Relaxed structures from a DFT study of a single Cu adatom on Cu(100) with Ti in a quarter of its top layer

They can include metastable forms and reference structures, such as a clean host or a free molecule. Learned potentials proposed many of the starting structures, and made any amorphous part.

A clean slab (Cu76Ti4, net moment 7.3 μB), relaxed in r2SCAN+rVV10 with the first 32 atoms held:
80
Lattice="10.0709 0 0 0 10.0709 0 0 0 22.6" pbc="T T F"
Cu 0 0 2
Cu 2.518 0 2
Cu 5.035 0 2
Cu 7.553 0 2
Cu 0 2.518 2
Cu 2.518 2.518 2
Cu 5.035 2.518 2
Cu 7.553 2.518 2
Cu 0 5.035 2
Cu 2.518 5.035 2
Cu 5.035 5.035 2
Cu 7.553 5.035 2
Cu 0 7.553 2
Cu 2.518 7.553 2
Cu 5.035 7.553 2
Cu 7.553 7.553 2
Cu 1.259 1.259 3.78
Cu 3.776 1.259 3.78
Cu 6.294 1.259 3.78
Cu 8.812 1.259 3.78
Cu 1.259 3.776 3.78
Cu 3.776 3.776 3.78
Cu 6.294 3.776 3.78
Cu 8.812 3.776 3.78
Cu 1.259 6.294 3.78
Cu 3.776 6.294 3.78
Cu 6.294 6.294 3.78
Cu 8.812 6.294 3.78
Cu 1.259 8.812 3.78
Cu 3.776 8.812 3.78
Cu 6.294 8.812 3.78
Cu 8.812 8.812 3.78
Cu 0 0 5.57
Cu 2.518 0 5.564
Cu 5.035 0 5.57
Cu 7.553 0 5.564
Cu 0 2.518 5.564
Cu 2.518 2.518 5.564
Cu 5.035 2.518 5.564
Cu 7.553 2.518 5.564
Cu 0 5.035 5.57
Cu 2.518 5.035 5.564
Cu 5.035 5.035 5.57
Cu 7.553 5.035 5.564
Cu 0 7.553 5.564
Cu 2.518 7.553 5.564
Cu 5.035 7.553 5.564
Cu 7.553 7.553 5.564
Cu 1.252 1.252 7.357
Cu 3.783 1.252 7.357
Cu 6.287 1.252 7.357
Cu 8.819 1.252 7.357
Cu 1.252 3.783 7.357
Cu 3.783 3.783 7.357
Cu 6.287 3.783 7.357
Cu 8.819 3.783 7.357
Cu 1.252 6.287 7.357
Cu 3.783 6.287 7.357
Cu 6.287 6.287 7.357
Cu 8.819 6.287 7.357
Cu 1.252 8.819 7.357
Cu 3.783 8.819 7.357
Cu 6.287 8.819 7.357
Cu 8.819 8.819 7.357
Cu 2.518 0 9.057
Cu 7.553 0 9.057
Cu 0 2.518 9.057
Cu 5.035 2.518 9.057
Cu 2.518 5.035 9.057
Cu 7.553 5.035 9.057
Cu 0 7.553 9.057
Cu 5.035 7.553 9.057
Cu 2.518 2.518 9.15
Cu 7.553 2.518 9.15
Cu 2.518 7.553 9.15
Cu 7.553 7.553 9.15
Ti 0 0 9.46
Ti 5.035 0 9.46
Ti 0 5.035 9.46
Ti 5.035 5.035 9.46

A clean slab (Cu76Ti4, net moment 4.8 μB), relaxed in PBEsol with the first 32 atoms held:
80
Lattice="10.08 0 0 0 10.08 0 0 0 22.6203" pbc="T T F"
Cu 0 0 2.002
Cu 2.52 0 2.002
Cu 5.04 0 2.002
Cu 7.56 0 2.002
Cu 0 2.52 2.002
Cu 2.52 2.52 2.002
Cu 5.04 2.52 2.002
Cu 7.56 2.52 2.002
Cu 0 5.04 2.002
Cu 2.52 5.04 2.002
Cu 5.04 5.04 2.002
Cu 7.56 5.04 2.002
Cu 0 7.56 2.002
Cu 2.52 7.56 2.002
Cu 5.04 7.56 2.002
Cu 7.56 7.56 2.002
Cu 1.26 1.26 3.784
Cu 3.78 1.26 3.784
Cu 6.3 1.26 3.784
Cu 8.82 1.26 3.784
Cu 1.26 3.78 3.784
Cu 3.78 3.78 3.784
Cu 6.3 3.78 3.784
Cu 8.82 3.78 3.784
Cu 1.26 6.3 3.784
Cu 3.78 6.3 3.784
Cu 6.3 6.3 3.784
Cu 8.82 6.3 3.784
Cu 1.26 8.82 3.784
Cu 3.78 8.82 3.784
Cu 6.3 8.82 3.784
Cu 8.82 8.82 3.784
Cu 0 0 5.571
Cu 2.52 0 5.568
Cu 5.04 0 5.571
Cu 7.56 0 5.568
Cu 0 2.52 5.568
Cu 2.52 2.52 5.563
Cu 5.04 2.52 5.568
Cu 7.56 2.52 5.563
Cu 0 5.04 5.571
Cu 2.52 5.04 5.568
Cu 5.04 5.04 5.571
Cu 7.56 5.04 5.568
Cu 0 7.56 5.568
Cu 2.52 7.56 5.563
Cu 5.04 7.56 5.568
Cu 7.56 7.56 5.563
Cu 1.254 1.254 7.36
Cu 3.786 1.254 7.36
Cu 6.293 1.254 7.36
Cu 8.826 1.254 7.36
Cu 1.254 3.786 7.36
Cu 3.786 3.786 7.36
Cu 6.293 3.786 7.36
Cu 8.826 3.786 7.36
Cu 1.254 6.293 7.36
Cu 3.786 6.293 7.36
Cu 6.293 6.293 7.36
Cu 8.826 6.293 7.36
Cu 1.254 8.826 7.36
Cu 3.786 8.826 7.36
Cu 6.293 8.826 7.36
Cu 8.826 8.826 7.36
Cu 2.52 0 9.06
Cu 7.56 0 9.06
Cu 0 2.52 9.06
Cu 5.04 2.52 9.06
Cu 2.52 5.04 9.06
Cu 7.56 5.04 9.06
Cu 0 7.56 9.06
Cu 5.04 7.56 9.06
Cu 2.52 2.52 9.16
Cu 7.56 2.52 9.16
Cu 2.52 7.56 9.16
Cu 7.56 7.56 9.16
Ti 0 0 9.384
Ti 5.04 0 9.384
Ti 0 5.04 9.384
Ti 5.04 5.04 9.384

A clean slab (Cu76Ti4, net moment 6.9 μB), relaxed in RPBE with the first 32 atoms held:
80
Lattice="10.3891 0 0 0 10.3891 0 0 0 23.3142" pbc="T T F"
Cu 0 0 2.063
Cu 2.597 0 2.063
Cu 5.194 0 2.063
Cu 7.792 0 2.063
Cu 0 2.597 2.063
Cu 2.597 2.597 2.063
Cu 5.194 2.597 2.063
Cu 7.792 2.597 2.063
Cu 0 5.194 2.063
Cu 2.597 5.194 2.063
Cu 5.194 5.194 2.063
Cu 7.792 5.194 2.063
Cu 0 7.792 2.063
Cu 2.597 7.792 2.063
Cu 5.194 7.792 2.063
Cu 7.792 7.792 2.063
Cu 1.298 1.298 3.9
Cu 3.896 1.298 3.9
Cu 6.493 1.298 3.9
Cu 9.09 1.298 3.9
Cu 1.298 3.896 3.9
Cu 3.896 3.896 3.9
Cu 6.493 3.896 3.9
Cu 9.09 3.896 3.9
Cu 1.298 6.493 3.9
Cu 3.896 6.493 3.9
Cu 6.493 6.493 3.9
Cu 9.09 6.493 3.9
Cu 1.298 9.09 3.9
Cu 3.896 9.09 3.9
Cu 6.493 9.09 3.9
Cu 9.09 9.09 3.9
Cu 0 0 5.744
Cu 2.597 0 5.737
Cu 5.194 0 5.744
Cu 7.792 0 5.737
Cu 0 2.597 5.737
Cu 2.597 2.597 5.734
Cu 5.194 2.597 5.737
Cu 7.792 2.597 5.734
Cu 0 5.194 5.744
Cu 2.597 5.194 5.737
Cu 5.194 5.194 5.744
Cu 7.792 5.194 5.737
Cu 0 7.792 5.737
Cu 2.597 7.792 5.734
Cu 5.194 7.792 5.737
Cu 7.792 7.792 5.734
Cu 1.292 1.292 7.585
Cu 3.902 1.292 7.585
Cu 6.486 1.292 7.585
Cu 9.097 1.292 7.585
Cu 1.292 3.902 7.585
Cu 3.902 3.902 7.585
Cu 6.486 3.902 7.585
Cu 9.097 3.902 7.585
Cu 1.292 6.486 7.585
Cu 3.902 6.486 7.585
Cu 6.486 6.486 7.585
Cu 9.097 6.486 7.585
Cu 1.292 9.097 7.585
Cu 3.902 9.097 7.585
Cu 6.486 9.097 7.585
Cu 9.097 9.097 7.585
Cu 2.597 0 9.334
Cu 7.792 0 9.334
Cu 0 2.597 9.334
Cu 5.194 2.597 9.334
Cu 2.597 5.194 9.334
Cu 7.792 5.194 9.334
Cu 0 7.792 9.334
Cu 5.194 7.792 9.334
Cu 2.597 2.597 9.431
Cu 7.792 2.597 9.431
Cu 2.597 7.792 9.431
Cu 7.792 7.792 9.431
Ti 0 0 9.648
Ti 5.194 0 9.648
Ti 0 5.194 9.648
Ti 5.194 5.194 9.648
